Relaxed structures: In0.75Ga0.25P/In0.25Ga0.75As on In0.75Ga0.25P(001)

Each layer is strained to the substrate's lattice, and an alloy is one quasirandom cell.

Bulk In0.25Ga0.75As, strained in its (001) plane (16 As, 12 Ga and 4 In atoms), relaxed in r2SCAN+rVV10:
32
Lattice="8.1642 0 0 0 8.1642 0 0 0 11.4965" pbc="T T T"
Ga 4.131 4.098 0.692
Ga 8.109 4.103 0.684
Ga 4.144 8.146 0.698
In 8.112 8.144 0.694
As 2.035 4.083 1.977
As 2.141 0 2.063
As 6.12 4.099 2.182
As 6.035 8.155 2.268
In 2.054 2.064 3.614
Ga 6.104 2.06 3.631
In 2.054 6.101 3.613
Ga 6.105 6.109 3.625
As 8.073 2.042 5.112
As 4.168 2.052 5.137
As 4.183 6.111 5.114
As 8.06 6.123 5.089
Ga 4.127 4.096 6.494
Ga 8.111 4.098 6.491
Ga 4.13 8.148 6.498
Ga 8.114 8.148 6.493
As 2.049 4.169 7.799
As 2.04 8.074 7.824
As 6.106 4.082 7.929
As 6.123 0.001 7.953
In 2.063 2.054 9.318
Ga 6.107 2.057 9.324
Ga 2.062 6.105 9.304
Ga 6.112 6.107 9.318
As 8.157 6.034 10.667
As 4.192 2.038 10.836
As 8.06 2.134 10.753
As 4.102 6.122 10.75

A superlattice of the two layers (24 As, 22 Ga, 26 In and 24 P atoms), relaxed in r2SCAN:
96
Lattice="8.1642 0 0 0 8.1642 0 0 0 34.5563" pbc="T T T"
In 4.107 0.002 0.692
In 8.133 0.001 0.741
Ga 4.121 4.084 0.755
In 8.142 4.083 0.75
P 2.16 4.094 2.102
P 6.016 4.086 2.16
P 2.063 8.155 2.172
P 6.096 8.163 2.226
In 2.109 2.058 3.628
In 6.06 2.058 3.67
In 2.112 6.109 3.676
In 6.064 6.11 3.681
P 0.011 2.053 5.028
P 8.161 6.117 5.074
P 4.075 2.043 5.241
P 4.1 6.125 5.285
In 8.144 0.024 6.529
Ga 4.094 4.062 6.545
In 8.144 4.063 6.529
Ga 4.094 0.024 6.553
P 2.145 0.003 7.878
P 6.02 3.987 7.94
P 2.138 4.082 7.856
P 6.011 0.102 7.962
In 2.091 2.055 9.349
Ga 6.058 2.059 9.34
In 2.103 6.111 9.346
In 6.066 6.114 9.346
P 8.058 2.039 10.647
P 0.005 6.131 10.743
P 4.176 2.126 10.808
P 4.083 6.037 10.906
In 8.149 0.028 12.202
Ga 4.1 4.059 12.2
In 8.154 4.059 12.185
In 4.095 0.024 12.256
P 2.154 4.053 13.563
P 6.017 4.076 13.573
P 2.027 0.019 13.71
P 6.138 0.003 13.723
In 6.089 2.089 15.13
In 2.084 6.072 15.124
In 6.09 6.072 15.12
In 2.084 2.085 15.168
P 8.148 2.167 16.581
P 8.155 5.993 16.567
P 4.11 2.045 16.704
P 4.103 6.116 16.69
In 8.126 8.16 17.911
Ga 4.116 4.083 17.977
Ga 8.129 4.082 17.956
Ga 4.123 8.161 17.969
As 2.034 4.081 19.263
As 2.125 8.163 19.324
As 6.127 4.076 19.428
As 6.047 0.004 19.49
Ga 6.11 6.109 20.839
In 2.051 2.057 20.87
Ga 6.11 2.053 20.875
In 2.05 6.105 20.87
As 4.193 6.112 22.338
As 8.05 6.122 22.32
As 4.173 2.047 22.371
As 8.071 2.038 22.354
Ga 4.133 4.096 23.716
Ga 8.108 4.097 23.716
Ga 4.135 8.144 23.72
Ga 8.111 8.145 23.718
As 2.049 4.167 25.013
As 2.041 8.073 25.03
As 6.124 0 25.167
As 6.11 4.08 25.15
In 2.06 2.047 26.525
Ga 6.11 2.05 26.532
Ga 2.059 6.108 26.501
Ga 6.114 6.112 26.523
As 4.1 6.126 27.933
As 8.158 6.05 27.866
As 4.192 2.032 28.026
As 8.059 2.117 27.96
Ga 8.106 4.107 29.347
Ga 4.131 4.101 29.352
Ga 4.143 8.14 29.378
In 8.107 8.14 29.423
As 2.035 4.085 30.614
As 6.118 4.108 30.829
As 2.16 8.163 30.76
As 6.004 8.146 30.972
In 2.073 2.092 32.267
Ga 6.083 2.088 32.281
In 2.075 6.074 32.27
Ga 6.083 6.081 32.314
As 8.07 2.047 33.696
As 8.078 6.12 33.703
As 4.17 2.167 33.802
As 4.165 6.001 33.811
